Relaxed structures from a DFT study of AlMe3 adsorbed on Si(100)-(2×1), with one OH and one H on each dimer, and every OH on the same side of the row

They can include metastable forms and reference structures, such as a clean host or a free molecule. Learned potentials proposed many of the starting structures, and made any amorphous part.

A slab (AlC3H33O4Si56), relaxed in r2SCAN+rVV10 with the first 32 atoms held:
97
Lattice="10.8715 0 0 0 10.8715 0 0 0 32" pbc="T T F"
H 0.806 0.806 5.006
H 6.239 0.804 5
H 1.912 1.912 5.006
H 7.35 1.914 5
H 3.524 3.524 5.006
H 8.957 3.522 5
H 4.63 4.63 5.006
H 10.068 4.632 5
H 0.804 6.239 5
H 6.242 6.242 5.006
H 7.348 7.348 5.006
H 1.914 7.35 5
H 3.522 8.957 5
H 8.959 8.959 5.006
H 4.632 10.068 5
H 10.066 10.066 5.006
Si 0 0 5.928
Si 5.436 0 5.928
Si 2.718 2.718 5.928
Si 8.154 2.718 5.928
Si 0 5.436 5.928
Si 5.436 5.436 5.928
Si 2.718 8.154 5.928
Si 8.154 8.154 5.928
Si 4.077 1.359 7.287
Si 9.513 1.359 7.287
Si 1.359 4.077 7.287
Si 6.795 4.077 7.287
Si 4.077 6.795 7.287
Si 9.513 6.795 7.287
Si 1.359 9.513 7.287
Si 6.795 9.513 7.287
Si 8.128 0.02 8.644
Si 5.447 2.691 8.645
Si 10.851 2.744 8.643
Si 8.178 5.426 8.644
Si 2.693 5.456 8.645
Si 0.017 8.123 8.643
Si 5.416 8.18 8.646
Si 2.751 10.854 8.641
Si 1.379 1.373 9.912
Si 4.061 4.065 9.927
Si 6.802 6.81 9.93
Si 9.496 9.493 9.918
Si 6.781 1.348 10.078
Si 9.519 4.091 10.074
Si 1.354 6.789 10.082
Si 4.088 9.522 10.085
Si 5.457 5.41 11.209
Si 0.044 10.83 11.178
Si 2.706 2.721 11.285
Si 8.14 8.167 11.292
Si 8.145 2.725 11.437
Si 5.439 -0.001 11.515
Si 0.002 5.434 11.502
Si 2.728 8.15 11.458
Si 9.607 1.273 12.584
Si 6.732 4.138 12.715
Si 4.16 6.702 12.657
Si 1.306 9.575 12.712
Si 4.008 1.434 12.762
Si 1.411 4.013 12.799
Si 9.442 6.864 12.752
Si 6.842 9.444 12.823
Si 0.45 2.151 13.918
Si 4.939 3.241 13.948
Si 10.395 8.659 13.943
Si 8.728 10.404 13.88
Si 2.208 0.493 13.951
Si 3.239 4.966 13.958
Si 7.653 5.916 13.951
Si 5.895 7.584 13.971
H 5.333 2.915 15.349
H 8.009 5.509 15.342
H 2.526 0.121 15.36
O 8.482 0.225 15.436
O 10.564 2.32 15.412
H 10.77 8.342 15.35
H 5.372 10.679 15.375
O 2.826 5.466 15.482
O 5.221 7.797 15.471
H 9.094 0.965 15.624
H 3.403 6.147 15.852
H 0.188 2.705 16.142
H 8.034 8.065 16.051
H 5.733 8.316 16.107
C 5.577 10.84 16.442
H 5.321 1.013 16.647
C 7.974 8.566 17.027
H 4.839 10.238 16.984
Al 7.453 10.484 16.979
H 8.978 8.477 17.457
H 7.326 7.937 17.649
H 8.113 1.854 18.099
C 8.238 0.793 18.344
H 9.31 0.618 18.488
H 7.772 0.653 19.325

A slab (AlC3H33O4Si56), relaxed in r2SCAN+rVV10 with the first 32 atoms held:
97
Lattice="10.8715 0 0 0 10.8715 0 0 0 32" pbc="T T F"
H 0.806 0.806 5.006
H 6.239 0.804 5
H 1.912 1.912 5.006
H 7.35 1.914 5
H 3.524 3.524 5.006
H 8.957 3.522 5
H 4.63 4.63 5.006
H 10.068 4.632 5
H 0.804 6.239 5
H 6.242 6.242 5.006
H 7.348 7.348 5.006
H 1.914 7.35 5
H 3.522 8.957 5
H 8.959 8.959 5.006
H 4.632 10.068 5
H 10.066 10.066 5.006
Si 0 0 5.928
Si 5.436 0 5.928
Si 2.718 2.718 5.928
Si 8.154 2.718 5.928
Si 0 5.436 5.928
Si 5.436 5.436 5.928
Si 2.718 8.154 5.928
Si 8.154 8.154 5.928
Si 4.077 1.359 7.287
Si 9.513 1.359 7.287
Si 1.359 4.077 7.287
Si 6.795 4.077 7.287
Si 4.077 6.795 7.287
Si 9.513 6.795 7.287
Si 1.359 9.513 7.287
Si 6.795 9.513 7.287
Si 8.132 0.025 8.642
Si 5.46 2.712 8.647
Si 10.847 2.739 8.644
Si 8.166 5.406 8.643
Si 2.698 5.46 8.647
Si 0.037 8.134 8.641
Si 5.411 8.174 8.645
Si 2.733 10.841 8.642
Si 1.348 1.345 9.918
Si 4.087 4.098 9.938
Si 6.774 6.775 9.923
Si 9.533 9.524 9.908
Si 6.8 1.372 10.075
Si 9.505 4.073 10.078
Si 1.374 6.803 10.088
Si 4.064 9.5 10.081
Si 2.749 2.679 11.203
Si 8.205 8.104 11.176
Si 10.86 0.008 11.272
Si 5.412 5.465 11.311
Si 5.429 0.004 11.441
Si 8.152 2.721 11.497
Si 0.007 5.432 11.453
Si 2.728 8.148 11.523
Si 1.44 3.971 12.63
Si 6.896 9.416 12.575
Si 4.017 1.413 12.728
Si 6.719 4.148 12.748
Si 9.461 6.852 12.721
Si 1.286 9.591 12.743
Si 9.573 1.304 12.785
Si 4.123 6.739 12.874
Si 6.035 7.699 13.925
Si 10.365 8.652 13.945
Si 8.611 10.319 13.895
Si 2.217 0.511 13.951
Si 0.526 2.25 13.954
Si 4.932 3.204 13.953
Si 3.151 4.848 13.97
Si 7.679 5.927 13.952
H 2.597 0.144 15.348
H 8.056 5.573 15.348
H 5.292 2.82 15.351
H 10.706 8.288 15.352
O 7.835 10.535 15.372
O 0.124 2.776 15.47
O 2.421 4.982 15.455
O 5.92 8.459 15.464
H 6.449 9.288 15.476
H 0.701 3.475 15.809
H 8.337 10.839 16.135
H 2.98 5.337 16.169
H 4.941 5.686 16.379
H 3.657 6.883 16.771
H 8.473 7.895 17.02
C 4.581 6.408 17.124
Al 5.896 7.873 17.35
H 7.993 6.329 17.644
C 7.78 7.399 17.712
H 4.249 9.825 17.812
H 4.358 5.855 18.04
H 5.906 10.394 17.958
C 5.246 9.542 18.165
H 8.076 7.716 18.717
H 5.184 9.471 19.256

A slab (AlC3H33O4Si56), relaxed in r2SCAN+rVV10 with the first 32 atoms held:
97
Lattice="10.8715 0 0 0 10.8715 0 0 0 32" pbc="T T F"
H 0.806 0.806 5.006
H 6.239 0.804 5
H 1.912 1.912 5.006
H 7.35 1.914 5
H 3.524 3.524 5.006
H 8.957 3.522 5
H 4.63 4.63 5.006
H 10.068 4.632 5
H 0.804 6.239 5
H 6.242 6.242 5.006
H 7.348 7.348 5.006
H 1.914 7.35 5
H 3.522 8.957 5
H 8.959 8.959 5.006
H 4.632 10.068 5
H 10.066 10.066 5.006
Si 0 0 5.928
Si 5.436 0 5.928
Si 2.718 2.718 5.928
Si 8.154 2.718 5.928
Si 0 5.436 5.928
Si 5.436 5.436 5.928
Si 2.718 8.154 5.928
Si 8.154 8.154 5.928
Si 4.077 1.359 7.287
Si 9.513 1.359 7.287
Si 1.359 4.077 7.287
Si 6.795 4.077 7.287
Si 4.077 6.795 7.287
Si 9.513 6.795 7.287
Si 1.359 9.513 7.287
Si 6.795 9.513 7.287
Si 8.129 0.019 8.644
Si 5.452 2.691 8.644
Si 10.851 2.742 8.643
Si 8.182 5.421 8.644
Si 2.691 5.457 8.642
Si 0.015 8.127 8.644
Si 5.416 8.179 8.644
Si 2.746 10.857 8.644
Si 1.371 1.373 9.923
Si 4.061 4.066 9.919
Si 6.806 6.807 9.923
Si 9.502 9.502 9.925
Si 6.787 1.349 10.079
Si 9.52 4.083 10.079
Si 1.351 6.789 10.08
Si 4.087 9.521 10.079
Si 5.456 5.411 11.2
Si 0.025 10.85 11.207
Si 2.71 2.728 11.28
Si 8.143 8.165 11.282
Si 8.159 2.711 11.449
Si 0.011 5.426 11.501
Si 2.725 8.151 11.451
Si 5.44 10.867 11.505
Si 4.159 6.705 12.649
Si 9.607 1.28 12.653
Si 4.003 1.427 12.746
Si 6.723 4.123 12.696
Si 9.435 6.845 12.743
Si 1.314 9.581 12.711
Si 1.428 4.016 12.803
Si 6.854 9.447 12.805
Si 4.941 3.223 13.942
Si 7.626 5.908 13.923
Si 5.898 7.596 13.949
Si 10.361 8.679 13.884
Si 2.208 0.498 13.957
Si 0.47 2.185 13.966
Si 3.262 4.97 13.96
Si 8.676 10.428 13.954
H 5.336 2.87 15.338
H 10.579 5.384 15.34
H 7.946 5.498 15.319
H 10.827 8.338 15.292
H 2.565 0.105 15.352
O 8.323 0.08 15.485
O 10.763 2.439 15.501
O 2.915 5.514 15.488
O 5.276 7.818 15.48
H 8.892 0.79 15.808
H 3.505 6.213 15.8
H 10.812 3.339 15.859
H 8.015 8.107 15.966
H 5.92 8.06 16.159
C 10.612 5.493 16.431
H 0.726 5.169 16.773
H 9.834 4.849 16.856
Al 10.258 7.369 16.949
C 8.367 7.94 16.991
H 7.735 7.159 17.428
H 1.758 8.187 17.534
H 8.21 8.873 17.535
C 0.754 8.369 17.928
H 0.582 9.448 17.909
H 0.771 8.069 18.982

A slab (AlC3H33O4Si56), relaxed in r2SCAN+rVV10 with the first 32 atoms held:
97
Lattice="10.8715 0 0 0 10.8715 0 0 0 32" pbc="T T F"
H 0.806 0.806 5.006
H 6.239 0.804 5
H 1.912 1.912 5.006
H 7.35 1.914 5
H 3.524 3.524 5.006
H 8.957 3.522 5
H 4.63 4.63 5.006
H 10.068 4.632 5
H 0.804 6.239 5
H 6.242 6.242 5.006
H 7.348 7.348 5.006
H 1.914 7.35 5
H 3.522 8.957 5
H 8.959 8.959 5.006
H 4.632 10.068 5
H 10.066 10.066 5.006
Si 0 0 5.928
Si 5.436 0 5.928
Si 2.718 2.718 5.928
Si 8.154 2.718 5.928
Si 0 5.436 5.928
Si 5.436 5.436 5.928
Si 2.718 8.154 5.928
Si 8.154 8.154 5.928
Si 4.077 1.359 7.287
Si 9.513 1.359 7.287
Si 1.359 4.077 7.287
Si 6.795 4.077 7.287
Si 4.077 6.795 7.287
Si 9.513 6.795 7.287
Si 1.359 9.513 7.287
Si 6.795 9.513 7.287
Si 8.131 0.022 8.645
Si 5.459 2.693 8.643
Si 10.849 2.742 8.643
Si 8.175 5.416 8.643
Si 2.694 5.46 8.643
Si 0.016 8.137 8.646
Si 5.413 8.177 8.644
Si 2.744 10.849 8.643
Si 1.361 1.36 9.915
Si 4.078 4.076 9.915
Si 6.795 6.798 9.922
Si 9.503 9.513 9.932
Si 6.793 1.354 10.083
Si 9.513 4.08 10.079
Si 1.356 6.801 10.076
Si 4.08 9.514 10.083
Si 2.726 2.711 11.234
Si 5.445 5.425 11.232
Si 0.01 10.87 11.236
Si 8.143 8.152 11.259
Si 8.158 2.713 11.473
Si 10.87 5.446 11.475
Si 2.722 8.15 11.475
Si 5.447 10.857 11.491
Si 9.588 1.284 12.717
Si 4.013 1.424 12.722
Si 1.434 4.012 12.707
Si 6.734 4.142 12.721
Si 4.162 6.722 12.709
Si 9.437 6.864 12.737
Si 1.289 9.578 12.725
Si 6.863 9.43 12.769
Si 2.195 0.523 13.917
Si 0.489 2.24 13.937
Si 4.932 3.225 13.923
Si 3.219 4.939 13.932
Si 10.364 8.664 13.945
Si 7.651 5.927 13.951
Si 5.928 7.623 13.998
Si 8.667 10.38 13.962
H 2.528 0.17 15.337
H 5.297 2.848 15.324
H 8.028 5.539 15.344
H 10.74 8.299 15.346
O 0.013 2.657 15.476
O 2.708 5.324 15.47
O 5.485 7.891 15.557
C 8.22 0.044 15.726
H 7.424 0.794 15.657
H 5.243 8.81 15.835
H 4.365 0.005 15.888
H 0.537 3.344 15.899
H 3.276 5.936 15.951
H 9.076 0.493 16.234
H 7.886 10.038 16.285
O 4.996 10.353 16.39
H 6.645 2.593 17.559
Al 5.966 0.122 17.672
H 4.916 2.462 17.82
C 5.879 2.019 18.089
H 6.869 8.668 18.25
C 6.812 9.632 18.763
H 7.825 9.915 19.062
H 6.037 2.193 19.157
H 6.249 9.471 19.688

A slab (AlC3H33O4Si56), relaxed in r2SCAN+rVV10 with the first 32 atoms held:
97
Lattice="10.8715 0 0 0 10.8715 0 0 0 32" pbc="T T F"
H 0.806 0.806 5.006
H 6.239 0.804 5
H 1.912 1.912 5.006
H 7.35 1.914 5
H 3.524 3.524 5.006
H 8.957 3.522 5
H 4.63 4.63 5.006
H 10.068 4.632 5
H 0.804 6.239 5
H 6.242 6.242 5.006
H 7.348 7.348 5.006
H 1.914 7.35 5
H 3.522 8.957 5
H 8.959 8.959 5.006
H 4.632 10.068 5
H 10.066 10.066 5.006
Si 0 0 5.928
Si 5.436 0 5.928
Si 2.718 2.718 5.928
Si 8.154 2.718 5.928
Si 0 5.436 5.928
Si 5.436 5.436 5.928
Si 2.718 8.154 5.928
Si 8.154 8.154 5.928
Si 4.077 1.359 7.287
Si 9.513 1.359 7.287
Si 1.359 4.077 7.287
Si 6.795 4.077 7.287
Si 4.077 6.795 7.287
Si 9.513 6.795 7.287
Si 1.359 9.513 7.287
Si 6.795 9.513 7.287
Si 8.133 0.021 8.642
Si 5.453 2.699 8.646
Si 10.85 2.745 8.641
Si 8.175 5.42 8.643
Si 2.694 5.458 8.646
Si 0.026 8.127 8.645
Si 5.412 8.175 8.643
Si 2.74 10.848 8.643
Si 1.359 1.362 9.915
Si 4.076 4.084 9.931
Si 6.795 6.8 9.925
Si 9.518 9.511 9.916
Si 6.792 1.357 10.073
Si 9.522 4.092 10.075
Si 1.363 6.792 10.091
Si 4.062 9.495 10.079
Si 2.717 2.713 11.246
Si 8.167 8.152 11.241
Si 0.019 10.858 11.229
Si 5.43 5.451 11.251
Si 8.165 2.725 11.449
Si 0.004 5.443 11.5
Si 2.715 8.139 11.505
Si 5.434 10.848 11.456
Si 9.588 1.292 12.677
Si 4.002 1.39 12.704
Si 6.749 4.154 12.699
Si 6.856 9.431 12.712
Si 1.27 9.56 12.741
Si 1.424 3.995 12.756
Si 4.162 6.741 12.777
Si 9.444 6.879 12.751
Si 2.209 0.483 13.932
Si 4.986 3.158 13.886
Si 3.307 4.862 13.888
Si 7.642 5.943 13.942
Si 8.621 10.41 13.911
Si 0.492 2.18 13.957
Si 5.957 7.666 13.996
Si 10.322 8.706 13.954
O 2.307 7.677 15.109
H 2.594 0.121 15.336
H 5.301 2.839 15.318
H 10.789 5.356 15.296
H 7.999 5.543 15.337
H 2.68 8.53 15.333
H 10.591 8.427 15.389
O 8.133 10.863 15.437
O 0.06 2.474 15.536
O 3.04 5.144 15.593
H 10.698 3.385 15.761
C 5.6 8.195 15.768
H 4.909 9.041 15.79
H 8.735 0.582 15.901
H 3.235 4.372 16.137
H 6.529 8.517 16.245
C 0.18 5.677 16.314
H 5.167 7.377 16.344
Al 1.956 6.533 16.384
H 10.232 6.315 16.652
H 0.179 4.803 16.979
C 2.701 6.861 18.167
H 3.689 7.328 18.17
H 2.043 7.518 18.746
H 2.784 5.937 18.751

A slab (AlC3H33O4Si56), relaxed in r2SCAN+rVV10 with the first 32 atoms held:
97
Lattice="10.8715 0 0 0 10.8715 0 0 0 32" pbc="T T F"
H 0.806 0.806 5.006
H 6.239 0.804 5
H 1.912 1.912 5.006
H 7.35 1.914 5
H 3.524 3.524 5.006
H 8.957 3.522 5
H 4.63 4.63 5.006
H 10.068 4.632 5
H 0.804 6.239 5
H 6.242 6.242 5.006
H 7.348 7.348 5.006
H 1.914 7.35 5
H 3.522 8.957 5
H 8.959 8.959 5.006
H 4.632 10.068 5
H 10.066 10.066 5.006
Si 0 0 5.928
Si 5.436 0 5.928
Si 2.718 2.718 5.928
Si 8.154 2.718 5.928
Si 0 5.436 5.928
Si 5.436 5.436 5.928
Si 2.718 8.154 5.928
Si 8.154 8.154 5.928
Si 4.077 1.359 7.287
Si 9.513 1.359 7.287
Si 1.359 4.077 7.287
Si 6.795 4.077 7.287
Si 4.077 6.795 7.287
Si 9.513 6.795 7.287
Si 1.359 9.513 7.287
Si 6.795 9.513 7.287
Si 8.133 0.021 8.642
Si 5.453 2.699 8.646
Si 10.85 2.745 8.641
Si 8.175 5.42 8.643
Si 2.694 5.458 8.646
Si 0.026 8.127 8.645
Si 5.413 8.175 8.643
Si 2.741 10.848 8.643
Si 1.359 1.362 9.915
Si 4.076 4.084 9.931
Si 6.796 6.801 9.925
Si 9.518 9.511 9.916
Si 6.792 1.357 10.073
Si 9.522 4.092 10.075
Si 1.363 6.792 10.09
Si 4.062 9.495 10.078
Si 2.717 2.713 11.246
Si 8.167 8.152 11.241
Si 0.019 10.859 11.229
Si 5.43 5.451 11.25
Si 8.165 2.725 11.449
Si 0.004 5.443 11.5
Si 2.716 8.139 11.505
Si 5.434 10.848 11.456
Si 9.588 1.293 12.678
Si 4.003 1.39 12.704
Si 6.75 4.154 12.698
Si 6.857 9.431 12.712
Si 1.27 9.561 12.74
Si 1.425 3.996 12.756
Si 4.163 6.741 12.776
Si 9.444 6.878 12.751
Si 2.209 0.483 13.932
Si 4.987 3.158 13.887
Si 3.308 4.864 13.887
Si 7.643 5.943 13.942
Si 8.622 10.409 13.912
Si 0.493 2.181 13.957
Si 5.958 7.665 13.997
Si 10.323 8.706 13.953
O 2.31 7.679 15.098
H 2.593 0.119 15.336
H 5.301 2.84 15.318
H 10.793 5.364 15.303
H 8.001 5.542 15.337
H 2.675 8.536 15.319
H 10.593 8.427 15.389
O 8.134 10.862 15.437
O 0.065 2.478 15.537
O 3.043 5.149 15.592
H 10.701 3.388 15.76
C 5.601 8.192 15.769
H 4.907 9.035 15.792
H 8.736 0.58 15.903
H 3.227 4.375 16.136
H 6.529 8.516 16.246
C 0.189 5.682 16.321
H 5.171 7.371 16.345
Al 1.963 6.543 16.381
H 10.241 6.317 16.666
H 0.193 4.806 16.983
C 2.714 6.888 18.158
H 3.653 7.448 18.152
H 2.902 5.962 18.713
H 2.011 7.462 18.77

The free adsorbate (AlC3H9), relaxed in r2SCAN+rVV10:
13
AlC3H9
Al 0.003 0 -0.002
C 0.952 1.284 1.123
H 1.894 0.907 1.526
H 0.334 1.595 1.971
H 1.176 2.202 0.57
C -1.68 0.508 -0.853
H -1.559 0.566 -1.94
H -2.068 1.474 -0.522
H -2.461 -0.24 -0.683
C 0.731 -1.792 -0.272
H 0.208 -2.37 -1.036
H 1.791 -1.763 -0.542
H 0.679 -2.37 0.658
